Relaxed crystal structures

Ni4AlAs3 (P-6m2), relaxed in r2SCAN:
{"group": "P-6m2", "cell": {"a": 3.623, "c": 9.796}, "sites": [["Ni", "2g", 0, 0, 0.1267], ["Ni", "2g", 0, 0, 0.3744], ["Al", "1c", "1/3", "2/3", 0], ["As", "1d", "1/3", "2/3", 0.5], ["As", "2i", "2/3", "1/3", 0.2378]]}

FeNiAs (P4/nmm), relaxed in r2SCAN:
{"group": "P4/nmm", "origin": 2, "cell": {"a": 3.564, "c": 6.093}, "sites": [["Fe", "2a", 0.75, 0.25, 0], ["Ni", "2c", 0.25, 0.25, 0.3098], ["As", "2c", 0.25, 0.25, 0.7001]]}

FeNiAs (P4/nmm), no spin, relaxed in r2SCAN:
{"group": "P4/nmm", "origin": 2, "cell": {"a": 3.61, "c": 5.664}, "sites": [["Fe", "2a", 0.75, 0.25, 0], ["Ni", "2c", 0.25, 0.25, 0.3268], ["As", "2c", 0.25, 0.25, 0.7356]]}

FeNi3As8 (P2/m), relaxed in r2SCAN:
{"group": "P2/m", "cell": {"a": 4.881, "b": 6.813, "c": 5.821, "beta": 90.18}, "sites": [["Fe", "1a", 0, 0, 0], ["Ni", "1b", 0, 0.5, 0], ["Ni", "2l", 0.5, 0.2506, 0.5], ["As", "2m", 0.1944, 0, 0.3652], ["As", "2n", 0.1966, 0.5, 0.3715], ["As", "4o", 0.6962, 0.247, 0.1314]]}

Co2NiAs (Cmcm), relaxed in r2SCAN:
{"group": "Cmcm", "cell": {"a": 3.594, "b": 15.09, "c": 3.548}, "sites": [["Co", "4c", 0, 0.0525, 0.25], ["Co", "4c", 0, 0.4442, 0.25], ["Ni", "4c", 0, 0.8213, 0.25], ["As", "4c", 0, 0.6657, 0.25]]}

FeNiAs (P4/nmm), relaxed in PBEsol:
{"group": "P4/nmm", "origin": 2, "cell": {"a": 3.557, "c": 5.782}, "sites": [["Fe", "2a", 0.75, 0.25, 0], ["Ni", "2c", 0.25, 0.25, 0.3228], ["As", "2c", 0.25, 0.25, 0.7237]]}

Mg2Fe6Ni6As7 (P-6), relaxed in r2SCAN:
{"group": "P-6", "cell": {"a": 9.698, "c": 3.53}, "sites": [["Mg", "1c", "1/3", "2/3", 0], ["Mg", "1f", "2/3", "1/3", 0.5], ["Fe", "3j", 0.4367, 0.0446, 0], ["Ni", "3j", 0.1642, 0.2665, 0], ["Fe", "3k", 0.3949, 0.4355, 0.5], ["Ni", "3k", 0.2168, 0.0839, 0.5], ["As", "3j", 0.4099, 0.2717, 0], ["As", "3k", 0.1355, 0.4122, 0.5], ["As", "1a", 0, 0, 0]]}

FeNiSbAs (P21/m), relaxed in r2SCAN:
{"group": "P2_1/m", "cell": {"a": 5.336, "b": 3.715, "c": 6.473, "beta": 90.47}, "sites": [["Fe", "2e", 0.0075, 0.25, 0.1954], ["Ni", "2e", 0.4999, 0.25, 0.2437], ["Sb", "2e", 0.2392, 0.25, 0.5796], ["As", "2e", 0.7159, 0.25, 0.9158]]}

FeNiSbAs (Pmn21), relaxed in r2SCAN:
{"group": "Pmn2_1", "cell": {"a": 3.633, "b": 6.595, "c": 5.315}, "sites": [["Fe", "2a", 0, 0.2275, 0], ["Ni", "2a", 0, 0.2203, 0.4915], ["Sb", "2a", 0, 0.5754, 0.2396], ["As", "2a", 0, 0.9229, 0.7483]]}

Co2Ni2PdAs (Cmcm), relaxed in PBEsol:
{"group": "Cmcm", "cell": {"a": 3.557, "b": 22.759, "c": 3.557}, "sites": [["Co", "4c", 0, 0.0363, 0.25], ["Co", "4c", 0, 0.4659, 0.25], ["Ni", "4c", 0, 0.8884, 0.25], ["Ni", "4c", 0, 0.612, 0.25], ["Pd", "4c", 0, 0.2141, 0.25], ["As", "4c", 0, 0.3221, 0.25]]}

Co2Ni2PdAs (Cmcm), relaxed in r2SCAN:
{"group": "Cmcm", "cell": {"a": 3.565, "b": 23.039, "c": 3.592}, "sites": [["Co", "4c", 0, 0.0373, 0.25], ["Co", "4c", 0, 0.4654, 0.25], ["Ni", "4c", 0, 0.8882, 0.25], ["Ni", "4c", 0, 0.6125, 0.25], ["Pd", "4c", 0, 0.2142, 0.25], ["As", "4c", 0, 0.322, 0.25]]}
